Relaxed structures from a DFT study of gaseous TiClBr2; name: dibromochlorotitanium

They can include metastable forms and fragments. An ion may have rearranged or come apart. Learned potentials proposed many of the starting structures.

The neutral form of TiClBr2 (2 Br, 1 Cl and 1 Ti atoms, doublet), relaxed in ωB97X-D3(BJ):
4
pbc="F F F"
Ti 0.009 -0.039 0.003
Cl 0.507 -2.165 0.119
Br -2.105 0.634 -0.725
Br 1.59 1.571 0.603

The cation of TiClBr2 (2 Br, 1 Cl and 1 Ti atoms, charge +1, singlet), relaxed in ωB97X-D3(BJ):
4
pbc="F F F"
Ti 0.166 -0.031 -0.435
Cl 0.399 -1.996 0.26
Br -1.98 0.594 -0.531
Br 1.415 1.433 0.706

The anion of TiClBr2 (2 Br, 1 Cl and 1 Ti atoms, charge -1, triplet), relaxed in ωB97X-D3(BJ):
4
pbc="F F F"
Ti 0.027 -0.111 0
Cl 0.549 -2.372 0.114
Br -2.195 0.769 -0.725
Br 1.619 1.714 0.612
